Relaxed point defects in Al2O3 (R-3c)

Each is one defect in a periodic cell, named by the atoms that it adds and removes. Nearby atoms may have rearranged, and its site needn't be the most stable one. Unless it was free, the lattice is the bulk crystal's, which may come from another functional.

Be in place of one Al atom (Al31BeO48, charge +1), loosely relaxed in r2SCAN:
80
Lattice="-4.7591 -8.2431 0 -9.5183 0 0 -4.7591 -2.7477 -8.6635" pbc="T T T"
Al -14.261 -8.253 -8.416
Al -9.522 -8.198 -8.447
Al -11.797 -4.058 -8.418
Al -7.104 -4.08 -8.416
O -13.342 -9.61 -7.578
O -8.594 -9.54 -7.602
O -15.912 -8.307 -7.608
O -11.169 -8.326 -7.593
O -8.765 -6.727 -7.595
O -13.558 -6.647 -7.587
O -10.976 -5.464 -7.564
O -6.123 -5.414 -7.565
O -8.759 -4.222 -7.588
O -11.105 -2.572 -7.623
O -6.372 -2.59 -7.605
Be -4.911 -2.33 -6.973
O -13.329 -3.72 -6.936
Al -11.907 -6.863 -6.739
Al -7.119 -6.842 -6.731
Al -9.491 -2.749 -6.736
Al -16.632 -9.576 -6.362
Al -11.884 -9.637 -6.259
Al -9.511 -5.515 -6.261
Al -14.319 -5.441 -6.125
O -12.746 -3.015 -5.699
O -10.193 -9.786 -5.478
O -15.034 -9.746 -5.425
O -12.636 -8.162 -5.422
O -7.857 -8.174 -5.429
O -15.21 -6.889 -5.405
O -10.438 -6.899 -5.425
O -12.628 -5.66 -5.394
O -7.879 -5.643 -5.407
O -10.228 -4.038 -5.417
O -8.066 -2.754 -5.407
O -5.573 -4.105 -5.237
Al -14.289 -8.266 -4.572
Al -9.509 -8.288 -4.605
Al -11.838 -4.243 -4.545
Al -7.202 -4.16 -4.531
Al -11.903 -6.929 -4.098
Al -7.144 -6.9 -4.077
Al -9.526 -2.754 -4.103
Al -4.886 -2.82 -4.128
O -10.979 -8.286 -3.257
O -8.797 -7.023 -3.256
O -11.174 -5.431 -3.256
O -3.837 -4.131 -3.282
O -11.199 -2.88 -3.302
O -4.032 -1.34 -3.327
O -6.223 -8.275 -3.242
O -13.554 -7.005 -3.245
O -6.465 -5.421 -3.186
O -8.631 -4.128 -3.223
O -6.473 -2.865 -3.196
O -8.807 -1.279 -3.235
Al -9.527 -5.536 -2.416
Al -4.782 -5.509 -2.425
Al -7.162 -1.374 -2.394
Al -2.406 -1.398 -2.432
Al -11.937 -4.133 -1.954
Al -9.519 -8.253 -1.944
Al -14.29 -8.242 -1.922
Al -7.149 -4.117 -1.891
O -7.859 -8.364 -1.104
O -10.248 -6.769 -1.103
O -5.491 -6.752 -1.088
O -12.835 -5.486 -1.114
O -8.085 -5.478 -1.058
O -10.292 -4.283 -1.12
O -5.486 -4.209 -1.08
O -3.08 -2.635 -1.092
O -5.67 -1.375 -1.09
O -12.642 -8.365 -1.035
O -7.906 -2.592 -0.986
O -10.4 -1.385 -1.049
Al -7.135 -6.856 -0.251
Al -11.904 -6.834 -0.285
Al -9.599 -2.866 -0.338
Al -4.727 -2.731 -0.245

Be in place of one Al atom (Al31BeO48, charge +3), loosely relaxed in r2SCAN:
80
Lattice="-4.7591 -8.2431 0 -9.5183 0 0 -4.7591 -2.7477 -8.6635" pbc="T T T"
Al -9.643 -8.052 -8.581
Al -7.174 -4.143 -8.481
Al -14.24 -8.215 -8.445
Al -11.958 -4.097 -8.398
O -13.369 -9.62 -7.616
O -15.997 -8.358 -7.619
O -11.126 -8.375 -7.586
O -13.539 -6.767 -7.574
O -8.815 -6.763 -7.606
O -10.991 -5.476 -7.595
O -6.223 -5.479 -7.594
O -13.599 -4.252 -7.572
O -8.814 -4.224 -7.611
O -6.445 -2.674 -7.588
O -11.292 -2.539 -7.549
Be -5.199 -3.342 -6.919
Al -7.16 -6.818 -6.768
Al -9.512 -2.76 -6.757
Al -11.875 -6.866 -6.745
O -9.103 -10.222 -6.361
Al -11.954 -9.633 -6.352
Al -9.519 -5.482 -6.28
Al -16.434 -9.474 -6.202
Al -14.239 -5.549 -6.243
O -7.85 -8.114 -5.457
O -14.902 -9.709 -5.408
O -10.129 -9.665 -5.436
O -12.569 -8.153 -5.43
O -15.179 -6.889 -5.428
O -10.413 -6.85 -5.417
O -12.599 -5.611 -5.41
O -7.859 -5.6 -5.444
O -10.257 -3.985 -5.447
O -5.46 -3.998 -5.425
O -8.03 -2.745 -5.438
O -12.82 -2.5 -5.379
Al -7.137 -4.123 -4.601
Al -14.213 -8.224 -4.548
Al -9.432 -8.114 -4.517
Al -11.8 -4.248 -4.506
Al -11.865 -6.901 -4.102
Al -7.079 -6.841 -4.105
Al -9.474 -2.725 -4.093
Al -4.768 -2.796 -3.969
O -10.935 -8.26 -3.283
O -6.192 -8.228 -3.261
O -13.513 -6.979 -3.255
O -8.729 -6.961 -3.255
O -6.385 -5.358 -3.274
O -8.587 -4.11 -3.269
O -3.791 -4.144 -3.27
O -11.191 -2.853 -3.332
O -6.416 -2.826 -3.275
O -4.022 -1.26 -3.256
O -11.147 -5.416 -3.218
O -8.765 -1.244 -3.238
Al -4.752 -5.514 -2.47
Al -9.473 -5.484 -2.42
Al -7.132 -1.359 -2.396
Al -2.355 -1.364 -2.435
Al -7.159 -4.085 -1.951
Al -9.48 -8.255 -1.934
Al -14.276 -8.246 -1.918
Al -11.893 -4.121 -1.89
O -5.49 -4.156 -1.161
O -7.85 -8.361 -1.107
O -10.17 -6.752 -1.118
O -5.457 -6.734 -1.053
O -8.027 -5.473 -1.092
O -10.243 -4.235 -1.087
O -7.872 -2.605 -1.088
O -3.126 -2.637 -1.109
O -10.447 -1.381 -1.109
O -5.707 -1.312 -1.076
O -12.649 -8.298 -1.036
O -12.839 -5.518 -1.03
Al -11.76 -6.859 -0.381
Al -7.139 -6.884 -0.289
Al -9.523 -2.744 -0.257
Al -4.791 -2.673 -0.265

Be in place of one Al atom (Al31BeO48, charge +2, atomic moments summing to 0.9 μB), loosely relaxed in r2SCAN:
80
Lattice="-4.7591 -8.2431 0 -9.5183 0 0 -4.7591 -2.7477 -8.6635" pbc="T T T"
Al -9.64 -8.059 -8.575
Al -7.153 -4.135 -8.46
Al -14.238 -8.231 -8.441
Al -11.947 -4.105 -8.4
O -13.345 -9.616 -7.601
O -16.009 -8.38 -7.619
O -11.119 -8.365 -7.574
O -13.544 -6.785 -7.578
O -8.814 -6.767 -7.603
O -10.988 -5.484 -7.595
O -6.232 -5.503 -7.601
O -13.597 -4.302 -7.599
O -8.802 -4.229 -7.605
O -6.407 -2.666 -7.58
O -11.218 -2.575 -7.572
Be -5.094 -3.242 -6.917
Al -7.163 -6.835 -6.762
Al -9.495 -2.75 -6.752
Al -11.888 -6.868 -6.738
O -8.761 -10.317 -6.55
Al -11.891 -9.628 -6.285
Al -14.257 -5.532 -6.263
Al -9.525 -5.48 -6.273
Al -16.493 -9.516 -6.221
O -5.461 -3.98 -5.455
O -14.93 -9.704 -5.414
O -12.599 -8.127 -5.422
O -7.853 -8.113 -5.444
O -15.191 -6.88 -5.433
O -10.428 -6.84 -5.412
O -12.614 -5.6 -5.417
O -7.864 -5.599 -5.444
O -10.254 -3.99 -5.437
O -8.046 -2.749 -5.433
O -10.328 -9.624 -5.259
O -12.769 -2.575 -5.345
Al -14.236 -8.221 -4.558
Al -7.133 -4.121 -4.607
Al -9.47 -8.156 -4.544
Al -11.835 -4.205 -4.532
Al -11.881 -6.884 -4.1
Al -7.105 -6.852 -4.108
Al -9.488 -2.727 -4.095
Al -4.793 -2.734 -4.073
O -6.199 -8.225 -3.254
O -13.529 -6.97 -3.251
O -8.753 -6.962 -3.264
O -6.395 -5.364 -3.281
O -8.594 -4.113 -3.267
O -3.818 -4.113 -3.283
O -11.18 -2.852 -3.304
O -6.42 -2.843 -3.269
O -10.969 -8.227 -3.232
O -11.166 -5.396 -3.227
O -8.771 -1.239 -3.239
O -4.021 -1.249 -3.248
Al -4.755 -5.488 -2.481
Al -9.486 -5.485 -2.426
Al -7.134 -1.368 -2.4
Al -2.364 -1.365 -2.428
Al -7.157 -4.092 -1.958
Al -9.48 -8.252 -1.943
Al -14.282 -8.235 -1.916
Al -11.896 -4.109 -1.911
O -5.489 -4.161 -1.156
O -7.85 -8.356 -1.095
O -10.169 -6.749 -1.114
O -8.024 -5.478 -1.091
O -10.245 -4.243 -1.089
O -7.871 -2.613 -1.097
O -3.122 -2.635 -1.101
O -10.445 -1.38 -1.107
O -5.704 -1.322 -1.082
O -12.659 -8.299 -1.018
O -5.461 -6.73 -1.044
O -12.836 -5.514 -1.037
Al -11.76 -6.864 -0.374
Al -7.136 -6.885 -0.252
Al -9.522 -2.755 -0.26
Al -4.781 -2.672 -0.264

Be in place of one Al atom (Al75BeO114, charge -1), loosely relaxed in r2SCAN:
190
Lattice="7.1387 9.6169 4.3317 11.8978 -1.3738 -4.3317 -4.7591 10.9908 -4.3317" pbc="T T T"
O 7.84 8.176 -7.61
O 5.539 9.73 -7.609
O 8.035 10.946 -7.61
Be 7.139 9.617 -7.225
Al 7.127 6.957 -6.247
Al 9.448 10.937 -6.247
Al 4.841 10.957 -6.247
O 8.787 4.233 -5.42
O 6.217 5.503 -5.424
O 10.976 5.494 -5.416
O 4.019 6.753 -5.41
O 8.793 6.762 -5.424
O 6.374 8.31 -5.352
O 11.178 8.349 -5.41
O 1.649 8.355 -5.417
O 3.838 9.612 -5.423
O 8.652 9.61 -5.352
O 1.651 10.882 -5.42
O 6.388 10.933 -5.351
O 11.162 10.877 -5.424
O 4.036 12.474 -5.425
O 8.784 12.477 -5.424
O 10.977 13.737 -5.42
O 6.216 13.751 -5.41
O 8.791 15.003 -5.417
Al 7.135 4.131 -4.583
Al 11.893 4.117 -4.572
Al -0.002 8.25 -4.572
Al 4.765 8.242 -4.565
Al 9.515 8.25 -4.565
Al 2.388 12.364 -4.583
Al 7.134 12.361 -4.565
Al 11.892 12.358 -4.582
Al 9.524 16.486 -4.572
Al 7.138 9.617 -4.245
Al 11.9 1.362 -4.087
Al 4.759 5.498 -4.096
Al 9.514 5.499 -4.096
Al -2.393 9.621 -4.088
Al 2.383 9.618 -4.096
Al 11.895 9.617 -4.096
Al 4.761 13.737 -4.095
Al 9.517 13.735 -4.097
Al 11.907 17.869 -4.087
O 8.077 -0.005 -3.259
O 10.253 1.265 -3.259
O 7.868 2.86 -3.253
O 12.626 2.853 -3.251
O 5.68 4.12 -3.254
O 10.437 4.122 -3.251
O 7.864 5.386 -3.252
O -1.464 8.247 -3.251
O 0.729 9.509 -3.251
O -1.652 11.096 -3.259
O 3.11 11.104 -3.253
O 12.628 11.103 -3.254
O 0.921 12.362 -3.252
O 10.44 12.363 -3.252
O -1.665 13.615 -3.256
O 3.107 13.629 -3.254
O 12.624 13.629 -3.252
O 10.249 15.222 -3.252
O 15.002 15.242 -3.257
O 12.814 16.491 -3.259
O 10.253 17.752 -3.251
O 3.105 5.381 -3.249
O 12.627 5.382 -3.249
O 0.726 6.981 -3.249
O 5.469 6.962 -3.221
O 10.253 6.973 -3.249
O 3.291 8.242 -3.249
O 8.067 8.243 -3.244
O 12.823 8.243 -3.25
O 5.484 9.5 -3.245
O 10.272 9.499 -3.221
O 7.864 11.109 -3.245
O 5.673 12.391 -3.219
O 7.871 13.638 -3.248
O 5.486 15.228 -3.249
O 8.061 16.489 -3.249
Al 4.762 2.747 -2.408
Al 9.518 2.737 -2.405
Al 14.276 2.731 -2.406
Al -2.395 6.879 -2.406
Al 2.378 6.868 -2.407
Al 7.138 6.884 -2.42
Al 11.899 6.87 -2.406
Al -0.011 10.995 -2.405
Al 4.771 10.984 -2.422
Al 9.506 10.984 -2.421
Al 14.276 10.995 -2.409
Al 2.376 15.111 -2.408
Al 7.137 15.114 -2.406
Al 11.906 15.12 -2.404
Al 9.534 19.243 -2.406
Al 4.76 -0.001 -1.929
Al 2.378 4.121 -1.928
Al 7.138 4.124 -1.931
Al 11.897 4.119 -1.926
Al -0.003 8.244 -1.926
Al 4.762 8.248 -1.933
Al 9.512 8.244 -1.933
Al 14.278 8.243 -1.928
Al 2.381 12.364 -1.931
Al 7.141 12.359 -1.934
Al 11.895 12.365 -1.931
Al 16.656 12.367 -1.929
Al -0.002 16.486 -1.929
Al 4.758 16.488 -1.928
Al 9.52 16.488 -1.927
O 4.03 1.484 -1.087
O 1.455 2.748 -1.087
O 6.217 2.748 -1.087
O -0.73 4.01 -1.088
O 4.029 4.009 -1.085
O 8.786 4.013 -1.085
O 1.647 5.605 -1.083
O 6.411 5.604 -1.082
O 11.172 5.607 -1.083
O 15.928 5.607 -1.088
O 3.832 6.871 -1.081
O 8.598 6.865 -1.082
O 13.359 6.868 -1.084
O 1.648 8.129 -1.083
O 6.408 8.128 -1.079
O 11.169 8.128 -1.081
O 15.928 8.131 -1.087
O 4.025 9.729 -1.083
O 8.793 9.73 -1.079
O 13.55 9.729 -1.086
O 1.461 10.993 -1.085
O 6.214 10.994 -1.08
O 10.977 10.994 -1.082
O 15.736 10.992 -1.087
O 4.026 12.254 -1.082
O 8.791 12.257 -1.082
O 13.548 12.255 -1.087
O 11.167 13.847 -1.085
O 1.649 13.85 -1.087
O 6.413 13.853 -1.081
O 3.835 15.115 -1.085
O 8.594 15.116 -1.082
O 1.649 16.376 -1.087
O 6.409 16.38 -1.083
O 4.03 17.973 -1.087
O 6.216 19.235 -1.088
Al 7.138 9.617 -0.255
Al 2.376 1.371 -0.239
Al 4.758 5.495 -0.245
Al 9.519 5.495 -0.242
Al 2.378 9.617 -0.243
Al 11.898 9.617 -0.245
Al 16.661 9.617 -0.238
Al 4.758 13.74 -0.245
Al 9.517 13.74 -0.243
Al 2.378 17.865 -0.239
Al 4.752 2.741 0.241
Al 2.38 6.866 0.24
Al 7.138 6.868 0.233
Al 11.9 6.873 0.24
Al 4.757 10.991 0.231
Al 9.518 10.993 0.233
Al 14.285 10.989 0.24
Al 2.376 15.122 0.241
Al 7.134 15.113 0.24
O 5.484 4.229 1.08
O 3.299 5.489 1.082
O 8.059 5.495 1.082
O 5.486 6.755 1.078
O 10.248 6.76 1.082
O 3.108 8.353 1.082
O 7.868 8.355 1.075
O 12.634 8.356 1.082
O 5.68 9.617 1.075
O 10.442 9.618 1.078
O 3.108 10.881 1.082
O 7.866 10.881 1.075
O 12.631 10.879 1.08
O 5.485 12.479 1.078
O 10.248 12.476 1.082
O 3.299 13.744 1.08
O 8.058 13.74 1.083
O 5.482 15.007 1.082
Al 4.76 8.243 1.923
Al 9.518 8.245 1.923
Al 7.136 12.365 1.923
Al 7.138 9.618 2.389
O 6.216 8.241 3.231
O 8.791 9.507 3.231
O 6.407 11.104 3.232

N in place of one O atom (Al32NO47, charge +1, atomic moments summing to 1.5 μB), loosely relaxed in r2SCAN:
80
Lattice="-4.7591 -8.2431 0 -9.5183 0 0 -4.7591 -2.7477 -8.6635" pbc="T T T"
Al -14.269 -8.234 -8.428
Al -9.528 -8.226 -8.431
Al -11.893 -4.122 -8.424
Al -7.156 -4.125 -8.437
O -13.364 -9.612 -7.583
O -8.598 -9.603 -7.602
O -11.169 -8.36 -7.577
O -15.926 -8.313 -7.609
O -13.545 -6.741 -7.581
O -8.788 -6.748 -7.585
O -10.978 -5.49 -7.574
O -6.202 -5.466 -7.577
O -8.795 -4.229 -7.582
O -11.173 -2.625 -7.583
O -6.448 -2.631 -7.599
O -13.523 -4.19 -7.536
Al -4.826 -2.708 -6.826
Al -11.892 -6.872 -6.739
Al -7.134 -6.827 -6.745
Al -9.515 -2.751 -6.74
Al -11.911 -9.615 -6.265
Al -16.61 -9.504 -6.348
Al -14.258 -5.491 -6.252
Al -9.518 -5.502 -6.261
O -10.196 -9.762 -5.426
O -15.006 -9.724 -5.429
O -12.622 -8.145 -5.411
O -7.861 -8.115 -5.431
O -15.193 -6.859 -5.418
O -10.434 -6.881 -5.414
O -12.619 -5.629 -5.4
O -7.861 -5.598 -5.421
O -10.245 -4.02 -5.403
O -5.435 -3.979 -5.406
N -12.652 -2.752 -5.418
O -8.056 -2.749 -5.416
Al -14.278 -8.239 -4.571
Al -9.501 -8.249 -4.581
Al -7.152 -4.125 -4.566
Al -11.848 -4.236 -4.486
Al -11.894 -6.913 -4.087
Al -7.133 -6.869 -4.093
Al -9.514 -2.748 -4.091
Al -4.827 -2.788 -4.006
O -10.961 -8.274 -3.255
O -6.219 -8.25 -3.258
O -8.784 -6.998 -3.251
O -6.41 -5.378 -3.256
O -4.006 -1.307 -3.296
O -13.547 -6.991 -3.247
O -11.168 -5.426 -3.223
O -8.604 -4.129 -3.248
O -3.838 -4.136 -3.23
O -11.17 -2.874 -3.248
O -6.447 -2.864 -3.232
O -8.797 -1.267 -3.25
Al -9.51 -5.507 -2.404
Al -4.768 -5.513 -2.402
Al -7.156 -1.372 -2.395
Al -2.374 -1.378 -2.407
Al -14.284 -8.247 -1.93
Al -9.524 -8.242 -1.924
Al -11.905 -4.126 -1.892
Al -7.149 -4.123 -1.912
O -12.63 -8.357 -1.087
O -7.875 -8.362 -1.099
O -10.249 -6.763 -1.083
O -5.497 -6.762 -1.089
O -12.83 -5.496 -1.085
O -8.066 -5.497 -1.085
O -10.247 -4.233 -1.084
O -5.496 -4.232 -1.079
O -7.876 -2.632 -1.069
O -3.112 -2.637 -1.082
O -10.44 -1.372 -1.08
O -5.679 -1.375 -1.089
Al -11.907 -6.867 -0.279
Al -7.149 -6.868 -0.257
Al -9.525 -2.75 -0.245
Al -4.765 -2.745 -0.238

N in place of one O atom (Al32NO47, charge +3), loosely relaxed in r2SCAN:
80
Lattice="-4.7591 -8.2431 0 -9.5183 0 0 -4.7591 -2.7477 -8.6635" pbc="T T T"
Al -11.841 -4.21 -8.532
Al -14.273 -8.267 -8.412
Al -9.568 -8.185 -8.446
Al -7.148 -4.099 -8.449
O -13.399 -9.633 -7.552
O -8.591 -9.543 -7.604
O -11.193 -8.353 -7.57
O -15.938 -8.328 -7.617
O -13.564 -6.676 -7.591
O -8.764 -6.735 -7.595
O -10.972 -5.498 -7.574
O -6.121 -5.401 -7.57
O -8.779 -4.224 -7.583
O -6.457 -2.608 -7.6
O -11.273 -2.825 -7.298
O -13.225 -3.913 -7.185
Al -4.906 -2.562 -6.786
Al -11.902 -6.862 -6.733
Al -7.118 -6.787 -6.748
Al -9.424 -2.792 -6.63
Al -16.622 -9.402 -6.318
Al -9.495 -5.529 -6.257
N -12.309 -3.196 -6.271
Al -11.939 -9.572 -6.249
Al -14.277 -5.51 -6.161
O -15.048 -9.741 -5.417
O -10.184 -9.735 -5.404
O -12.65 -8.139 -5.401
O -7.882 -8.107 -5.402
O -15.209 -6.878 -5.414
O -10.441 -6.883 -5.418
O -12.627 -5.662 -5.388
O -7.833 -5.598 -5.429
O -5.42 -3.928 -5.397
O -8.026 -2.719 -5.377
O -10.117 -4.063 -5.348
Al -14.298 -8.252 -4.55
Al -9.518 -8.219 -4.555
Al -11.767 -4.261 -4.582
Al -7.157 -4.126 -4.555
Al -11.916 -6.912 -4.084
Al -7.145 -6.865 -4.072
Al -9.507 -2.756 -4.041
Al -4.901 -2.751 -3.952
O -6.417 -5.365 -3.259
O -3.831 -4.089 -3.336
O -11.198 -2.869 -3.309
O -4.026 -1.3 -3.294
O -10.978 -8.263 -3.243
O -6.23 -8.245 -3.243
O -13.558 -6.991 -3.229
O -8.8 -6.992 -3.232
O -11.18 -5.425 -3.239
O -8.605 -4.126 -3.204
O -6.488 -2.85 -3.197
O -8.816 -1.257 -3.229
Al -9.531 -5.516 -2.411
Al -4.78 -5.49 -2.435
Al -2.392 -1.373 -2.43
Al -7.181 -1.343 -2.425
Al -11.934 -4.107 -1.98
Al -14.304 -8.227 -1.915
Al -9.527 -8.242 -1.911
Al -7.172 -4.128 -1.899
O -7.873 -8.363 -1.098
O -5.505 -6.742 -1.076
O -8.098 -5.498 -1.059
O -12.877 -5.436 -1.141
O -10.308 -4.296 -1.115
O -5.508 -4.203 -1.091
O -3.09 -2.63 -1.097
O -5.683 -1.375 -1.072
O -12.629 -8.356 -1.025
O -10.293 -6.812 -1.022
O -7.931 -2.619 -1.029
O -10.411 -1.377 -1.05
Al -11.993 -6.764 -0.36
Al -7.161 -6.867 -0.26
Al -9.618 -2.87 -0.347
Al -4.727 -2.745 -0.238

N in place of one O atom (Al32NO47, charge +2, atomic moments summing to 0.8 μB), loosely relaxed in r2SCAN:
80
Lattice="-4.7591 -8.2431 0 -9.5183 0 0 -4.7591 -2.7477 -8.6635" pbc="T T T"
Al -14.266 -8.247 -8.424
Al -9.534 -8.198 -8.45
Al -11.783 -4.089 -8.449
Al -7.138 -4.104 -8.443
O -13.359 -9.6 -7.575
O -8.6 -9.551 -7.609
O -15.919 -8.289 -7.617
O -11.172 -8.346 -7.574
O -13.551 -6.664 -7.588
O -8.765 -6.735 -7.597
O -10.963 -5.478 -7.57
O -6.116 -5.406 -7.566
O -8.769 -4.227 -7.591
O -11.11 -2.583 -7.613
O -6.446 -2.61 -7.602
O -13.199 -3.907 -7.047
Al -4.901 -2.531 -6.767
Al -11.891 -6.859 -6.734
Al -7.122 -6.82 -6.744
Al -9.489 -2.757 -6.731
Al -16.6 -9.51 -6.376
Al -11.957 -9.587 -6.251
Al -9.505 -5.513 -6.265
Al -14.282 -5.509 -6.156
N -12.674 -3.14 -5.892
O -15.037 -9.742 -5.423
O -10.236 -9.733 -5.396
O -7.864 -8.157 -5.43
O -12.651 -8.148 -5.405
O -15.21 -6.879 -5.403
O -10.434 -6.887 -5.421
O -12.629 -5.691 -5.372
O -7.853 -5.615 -5.426
O -10.206 -4.039 -5.411
O -5.48 -3.958 -5.374
O -8.063 -2.742 -5.409
Al -14.296 -8.263 -4.556
Al -9.504 -8.235 -4.575
Al -7.183 -4.134 -4.555
Al -11.821 -4.263 -4.545
Al -11.911 -6.926 -4.083
Al -7.138 -6.88 -4.084
Al -9.529 -2.755 -4.092
Al -4.903 -2.775 -3.968
O -8.788 -7.005 -3.253
O -3.85 -4.114 -3.293
O -11.202 -2.879 -3.298
O -4.022 -1.319 -3.309
O -10.976 -8.27 -3.241
O -6.227 -8.257 -3.244
O -13.56 -7.002 -3.231
O -11.178 -5.428 -3.243
O -6.425 -5.377 -3.249
O -8.62 -4.126 -3.229
O -6.496 -2.857 -3.194
O -8.815 -1.274 -3.233
Al -9.525 -5.523 -2.418
Al -4.778 -5.509 -2.418
Al -7.18 -1.352 -2.393
Al -2.391 -1.387 -2.433
Al -11.929 -4.131 -1.952
Al -14.295 -8.236 -1.918
Al -9.521 -8.244 -1.927
Al -7.161 -4.113 -1.894
O -7.865 -8.363 -1.106
O -10.247 -6.766 -1.094
O -5.504 -6.749 -1.085
O -12.842 -5.483 -1.116
O -8.079 -5.481 -1.07
O -10.286 -4.277 -1.119
O -5.495 -4.212 -1.088
O -3.083 -2.637 -1.095
O -5.667 -1.382 -1.095
O -12.642 -8.362 -1.038
O -7.903 -2.594 -0.995
O -10.406 -1.377 -1.045
Al -7.153 -6.857 -0.26
Al -11.907 -6.831 -0.302
Al -9.592 -2.857 -0.343
Al -4.729 -2.743 -0.243

N in place of one O atom (Al76NO113, charge -1), relaxed in r2SCAN:
190
Lattice="7.1387 9.6169 4.3317 11.8978 -1.3738 -4.3317 -4.7591 10.9908 -4.3317" pbc="T T T"
O 7.849 8.109 -7.61
O 5.496 9.733 -7.58
O 8.052 11.016 -7.621
Al 7.186 9.628 -6.705
Al 7.136 6.881 -6.255
Al 4.755 10.988 -6.259
Al 9.496 10.963 -6.212
O 8.79 4.219 -5.413
O 6.213 5.491 -5.417
O 10.979 5.491 -5.418
O 8.786 6.726 -5.414
O 4.019 6.753 -5.409
O 6.357 8.319 -5.423
O 11.196 8.349 -5.41
O 1.646 8.352 -5.415
O 3.822 9.616 -5.415
N 8.569 9.617 -5.415
O 1.644 10.882 -5.415
O 6.356 10.914 -5.407
O 11.196 10.886 -5.42
O 4.019 12.482 -5.421
O 8.785 12.509 -5.416
O 6.214 13.742 -5.414
O 10.98 13.744 -5.412
O 8.79 15.015 -5.417
Al 7.138 4.122 -4.574
Al 11.897 4.124 -4.571
Al -0.004 8.248 -4.57
Al 4.756 8.246 -4.57
Al 9.496 8.272 -4.617
Al 2.377 12.366 -4.573
Al 7.136 12.353 -4.575
Al 11.899 12.365 -4.575
Al 9.521 16.49 -4.571
Al 11.893 1.38 -4.097
Al 4.758 5.495 -4.094
Al 9.515 5.504 -4.092
Al -2.387 9.623 -4.08
Al 2.378 9.619 -4.092
Al 7.187 9.607 -4.124
Al 11.892 9.615 -4.092
Al 4.758 13.737 -4.095
Al 9.511 13.739 -4.094
Al 11.907 17.865 -4.082
O 8.056 -0.001 -3.25
O 10.237 1.273 -3.261
O 12.625 2.866 -3.253
O 10.252 6.978 -3.252
O 0.732 9.505 -3.25
O -1.629 11.107 -3.282
O 3.112 11.102 -3.251
O 0.927 12.365 -3.25
O 10.439 12.364 -3.251
O 15.004 15.212 -3.251
O 12.81 16.474 -3.258
O 7.864 2.857 -3.249
O 5.677 4.119 -3.249
O 10.437 4.127 -3.25
O 3.106 5.384 -3.249
O 7.864 5.376 -3.245
O 12.627 5.388 -3.249
O 0.729 6.98 -3.249
O 5.479 6.97 -3.237
O -1.459 8.244 -3.247
O 3.298 8.244 -3.248
O 8.052 8.219 -3.208
O 12.826 8.244 -3.247
O 5.497 9.5 -3.25
O 10.269 9.502 -3.216
O 7.849 11.125 -3.22
O 12.629 11.101 -3.247
O 5.672 12.376 -3.24
O -1.646 13.631 -3.246
O 3.109 13.629 -3.249
O 7.864 13.64 -3.247
O 12.625 13.625 -3.248
O 5.485 15.225 -3.249
O 10.244 15.222 -3.249
O 8.058 16.49 -3.248
O 10.249 17.75 -3.248
Al 4.756 2.746 -2.404
Al 9.518 2.75 -2.406
Al 14.275 2.74 -2.405
Al -2.386 6.869 -2.403
Al 2.381 6.87 -2.405
Al 7.134 6.863 -2.401
Al 11.895 6.874 -2.409
Al -0.006 10.993 -2.406
Al 4.769 10.985 -2.415
Al 9.511 10.986 -2.417
Al 14.276 10.989 -2.406
Al 2.377 15.11 -2.404
Al 7.136 15.116 -2.407
Al 11.895 15.112 -2.405
Al 9.515 19.233 -2.405
Al 4.753 0.003 -1.924
Al 2.379 4.122 -1.927
Al 7.137 4.12 -1.926
Al 11.898 4.121 -1.925
Al 0.001 8.244 -1.923
Al 4.764 8.245 -1.929
Al 9.511 8.238 -1.943
Al 14.277 8.242 -1.926
Al 2.382 12.363 -1.926
Al 7.139 12.366 -1.926
Al 11.895 12.361 -1.927
Al 16.656 12.36 -1.926
Al 0 16.487 -1.924
Al 4.76 16.487 -1.926
Al 9.517 16.486 -1.926
O 4.026 1.492 -1.086
O 6.214 2.749 -1.083
O 1.457 2.756 -1.093
O -0.729 4.014 -1.087
O 4.029 4.014 -1.083
O 8.786 4.014 -1.082
O 1.651 5.608 -1.084
O 6.408 5.602 -1.078
O 11.17 5.606 -1.083
O 15.928 5.608 -1.084
O 3.837 6.869 -1.082
O 8.597 6.862 -1.073
O 13.357 6.87 -1.081
O 1.654 8.129 -1.083
O 6.404 8.125 -1.07
O 11.166 8.127 -1.08
O 15.926 8.132 -1.081
O 4.03 9.727 -1.084
O 8.79 9.729 -1.08
O 13.546 9.727 -1.083
O 1.47 10.99 -1.083
O 6.214 10.992 -1.077
O 10.975 10.994 -1.078
O 15.732 10.987 -1.084
O 4.03 12.253 -1.082
O 8.79 12.258 -1.078
O 13.548 12.253 -1.083
O 11.165 13.846 -1.084
O 1.654 13.85 -1.082
O 6.41 13.852 -1.082
O 3.839 15.111 -1.084
O 8.593 15.114 -1.082
O 1.652 16.373 -1.084
O 6.409 16.376 -1.08
O 4.032 17.967 -1.088
O 6.215 19.232 -1.088
Al 2.372 1.38 -0.223
Al 4.758 5.495 -0.238
Al 9.519 5.496 -0.239
Al 2.38 9.617 -0.241
Al 7.14 9.615 -0.244
Al 11.893 9.615 -0.243
Al 16.662 9.614 -0.237
Al 4.76 13.738 -0.242
Al 9.516 13.739 -0.241
Al 2.38 17.86 -0.24
Al 4.755 2.745 0.244
Al 2.381 6.869 0.242
Al 7.141 6.869 0.243
Al 11.895 6.872 0.238
Al 4.761 10.989 0.237
Al 9.516 10.992 0.236
Al 14.275 10.99 0.24
Al 2.378 15.109 0.241
Al 7.135 15.113 0.24
O 5.487 4.232 1.083
O 3.3 5.494 1.084
O 8.059 5.492 1.086
O 5.489 6.756 1.085
O 10.247 6.758 1.085
O 3.111 8.353 1.084
O 7.866 8.355 1.085
O 12.626 8.356 1.083
O 5.682 9.617 1.083
O 10.439 9.618 1.083
O 3.111 10.879 1.084
O 7.866 10.879 1.081
O 12.626 10.879 1.083
O 5.488 12.477 1.08
O 10.246 12.478 1.081
O 3.301 13.735 1.082
O 8.058 13.743 1.081
O 5.485 15.002 1.084
Al 4.761 8.243 1.929
Al 9.516 8.243 1.93
Al 7.141 12.365 1.922
Al 7.139 9.618 2.41
O 6.213 8.242 3.243
O 8.79 9.506 3.246
O 6.404 11.108 3.236
